Relaxed crystal structures

TaBrCl4 (Pmmn), relaxed in r2SCAN+rVV10:
{"group": "Pmmn", "origin": 2, "cell": {"a": 7.255, "b": 7.966, "c": 6.567}, "sites": [["Ta", "2a", 0.25, 0.25, 0.1568], ["Br", "2a", 0.25, 0.25, 0.7899], ["Cl", "4e", 0.25, 0.5413, 0.1612], ["Cl", "4f", -0.0216, 0.25, 0.3273]]}

TaBr5 (C2/m), relaxed in r2SCAN+rVV10:
{"group": "C2/m", "cell": {"a": 6.521, "b": 18.696, "c": 6.489, "beta": 108.72}, "sites": [["Ta", "4g", 0, 0.111, 0], ["Br", "4i", 0.2279, 0, 0.2311], ["Br", "8j", 0.2451, 0.1928, 0.2495], ["Br", "8j", 0.234, 0.0987, 0.7695]]}

PtBrCl (R-3m), relaxed in r2SCAN+rVV10:
{"group": "R-3m", "cell": {"a": 13.194, "c": 8.981}, "sites": [["Pt", "18h", -0.087, 0.087, 0.1556], ["Br", "18h", 0.0872, -0.0872, 0.3122], ["Cl", "18f", 0.2495, 0, 0]]}

Au2BrCl (C2/m), relaxed in r2SCAN+rVV10:
{"group": "C2/m", "cell": {"a": 11.732, "b": 10.997, "c": 4.017, "beta": 129.33}, "sites": [["Au", "8j", 0.1246, 0.1751, -0.0239], ["Br", "4i", 0.2461, 0, -0.0421], ["Cl", "4g", 0, 0.3362, 0]]}

Te15Br2Cl2 (C2), relaxed in r2SCAN+rVV10:
{"group": "C2", "cell": {"a": 33.613, "b": 4.371, "c": 9.443, "beta": 97.78}, "sites": [["Te", "2a", 0, 0.267, 0], ["Te", "4c", 0.9311, 0.8543, 0.9344], ["Te", "4c", 0.9237, 0.8721, 0.6445], ["Te", "4c", 0.8566, 0.2771, 0.5786], ["Te", "4c", 0.7904, 0.8561, 0.5075], ["Te", "4c", 0.7826, 0.8532, 0.2048], ["Te", "4c", 0.7163, 0.248, 0.1463], ["Te", "4c", 0.6478, 0.8548, 0.0938], ["Br", "4c", 0.6315, 0.9447, 0.8081], ["Cl", "4c", 0.9804, 0.2451, 0.2474]]}

Te15Br2Cl2 (P1), relaxed in r2SCAN+rVV10:
{"group": "P1", "cell": {"a": 7.45, "b": 7.161, "c": 13.99, "alpha": 100.36, "beta": 86.44, "gamma": 66.54}, "sites": [["Te", "1a", 0.9431, 0.0014, 0.0793], ["Te", "1a", 0.7502, 0.9212, 0.8811], ["Te", "1a", 0.9057, 0.4843, 0.8443], ["Te", "1a", 0.571, 0.4422, 0.9115], ["Te", "1a", 0.3992, 0.3982, 0.7412], ["Te", "1a", 0.543, -0.0558, 0.6929], ["Te", "1a", 0.1891, 0.9142, 0.7597], ["Te", "1a", 1.0393, 0.8395, 0.5826], ["Te", "1a", 0.1757, 0.4017, 0.5411], ["Te", "1a", 0.8229, 0.3756, 0.6033], ["Te", "1a", 0.684, 0.3024, 0.4199], ["Te", "1a", 0.8114, -0.1334, 0.3721], ["Te", "1a", 0.4642, 0.8403, 0.4455], ["Te", "1a", 0.3075, 0.7814, 0.273], ["Te", "1a", 0.4512, 0.3553, 0.2134], ["Br", "1a", 0.143, 0.3066, 0.2812], ["Br", "1a", 0.2514, 0.0309, 0.0121], ["Cl", "1a", 0.1097, 0.6229, 0.0574], ["Cl", "1a", 0.7698, 0.4162, 0.1204]]}

Se15Br2Cl2 (C2), relaxed in r2SCAN+rVV10:
{"group": "C2", "cell": {"a": 31.846, "b": 4.162, "c": 8.756, "beta": 107.14}, "sites": [["Se", "2a", 0, 0.231, 0], ["Se", "4c", 0.9355, 0.8472, 0.9333], ["Se", "4c", 0.9143, 0.835, 0.6587], ["Se", "4c", 0.8518, 0.1889, 0.5856], ["Se", "4c", 0.7901, 0.8279, 0.5003], ["Se", "4c", 0.7728, 0.839, 0.2172], ["Se", "4c", 0.7096, 0.1766, 0.1409], ["Se", "4c", 0.6471, 0.8409, 0.0621], ["Br", "4c", 0.6303, 0.8753, 0.7767], ["Cl", "4c", 0.9897, 0.2306, 0.2556]]}

SnBrCl (R-3), relaxed in r2SCAN+rVV10:
{"group": "R-3", "cell": {"a": 16.234, "c": 9.235}, "sites": [["Sn", "18f", 0.2996, 0.0813, -0.0199], ["Br", "18f", 0.1773, 0.1311, 0.1527], ["Cl", "18f", 0.2928, 0.26, 0.8032]]}

SnBrCl (R-3), relaxed in r2SCAN+rVV10:
{"group": "R-3", "cell": {"a": 15.829, "c": 9.426}, "sites": [["Sn", "18f", 0.2995, 0.0852, 0.9903], ["Cl", "18f", 0.1777, 0.1408, 0.1319], ["Br", "18f", 0.278, 0.245, 0.7713]]}

GeBrCl (R-3), relaxed in r2SCAN+rVV10:
{"group": "R-3", "cell": {"a": 15.323, "c": 9.3}, "sites": [["Ge", "18f", 0.2882, 0.0658, 1.0026], ["Cl", "18f", 0.1831, 0.1417, 0.1284], ["Br", "18f", 0.2873, 0.2403, 0.7805]]}

Hg2TaBr6 (P-1), relaxed in r2SCAN+rVV10:
{"group": "P-1", "cell": {"a": 8.133, "b": 8.058, "c": 8.545, "alpha": 74.78, "beta": 86.72, "gamma": 92.38}, "sites": [["Hg", "2i", 0.1476, 0.0749, -0.0001], ["Hg", "2i", 0.4485, 0.2207, 0.0098], ["Ta", "2i", 0.7619, 0.2949, 0.341], ["Br", "2i", 0.7688, 0.3728, 0.0165], ["Br", "2i", 0.7403, 0.2153, 0.6392], ["Br", "2i", 0.8629, 0.5965, 0.3171], ["Br", "2i", 0.0528, 0.2135, 0.3204], ["Br", "2i", 0.4717, 0.3895, 0.3256], ["Br", "2i", 0.6644, 0.9983, 0.3323]]}

TaTe2Br6 (P-1), relaxed in r2SCAN+rVV10:
{"group": "P-1", "cell": {"a": 8.15, "b": 7.009, "c": 11.269, "alpha": 78.29, "beta": 103.93, "gamma": 85.45}, "sites": [["Te", "2i", 0.101, 0.1065, 0.867], ["Te", "2i", 0.0693, 0.2051, 0.0821], ["Ta", "2i", 0.6524, 0.3539, 0.3174], ["Br", "2i", 0.6879, 0.5412, 0.1007], ["Br", "2i", 0.6468, 0.1642, 0.5225], ["Br", "2i", 0.7752, 0.6197, 0.4089], ["Br", "2i", -0.0457, 0.1757, 0.3479], ["Br", "2i", 0.3559, 0.5248, 0.259], ["Br", "2i", 0.5372, 1.0932, 0.2054]]}

Hg2TaBr6 (P-1), relaxed in r2SCAN+rVV10:
{"group": "P-1", "cell": {"a": 6.361, "b": 6.403, "c": 13.466, "alpha": 87.4, "beta": 88.23, "gamma": 100.16}, "sites": [["Hg", "2i", 0.8072, 0.8941, 0.0253], ["Hg", "2i", 0.4199, 0.6827, 0.082], ["Ta", "2i", 0.1466, 0.2897, 0.3096], ["Br", "2i", 0.0172, 0.464, 0.1335], ["Br", "2i", 0.2787, 0.1358, 0.4567], ["Br", "2i", 0.9185, 0.9541, 0.2633], ["Br", "2i", 0.3731, 0.6475, 0.323], ["Br", "2i", 0.842, 0.4056, 0.3904], ["Br", "2i", 0.4429, 0.1998, 0.1939]]}

Hg2TaBr6 (P-1), relaxed in r2SCAN+rVV10:
{"group": "P-1", "cell": {"a": 11.867, "b": 6.393, "c": 8.677, "alpha": 108.76, "beta": 112.46, "gamma": 100.37}, "sites": [["Hg", "2i", 0.3429, -0.0039, 0.0857], ["Hg", "2i", 0.4466, -0.3367, 0.0274], ["Ta", "2i", 0.1998, 0.2667, 0.4185], ["Br", "2i", 0.307, 0.7048, 0.6056], ["Br", "2i", 0.4246, 0.2357, 0.5313], ["Br", "2i", 0.1745, 0.2136, 0.6729], ["Br", "2i", 0.1099, 0.8397, 0.2126], ["Br", "2i", 0.2371, 0.337, 0.1482], ["Br", "2i", -0.0134, 0.3101, 0.2779]]}

Hg2TaF6 (P-1), no spin, relaxed in r2SCAN+rVV10:
{"group": "P-1", "cell": {"a": 9.759, "b": 5.69, "c": 5.609, "alpha": 90.3, "beta": 93.8, "gamma": 103.01}, "sites": [["Hg", "2i", 0.0901, -0.2673, 0.0338], ["Hg", "2i", 0.3697, -0.1085, 0.0317], ["Ta", "2i", 0.2496, 0.3344, 0.5301], ["F", "2i", 0.1491, 0.5843, 0.5458], ["F", "2i", 0.3477, 0.4324, 0.8305], ["F", "2i", 0.1028, 0.1331, 0.6963], ["F", "2i", 0.3435, 1.0768, 0.5061], ["F", "2i", 0.3868, 0.548, 0.3633], ["F", "2i", 0.1479, 0.2238, 0.2295]]}
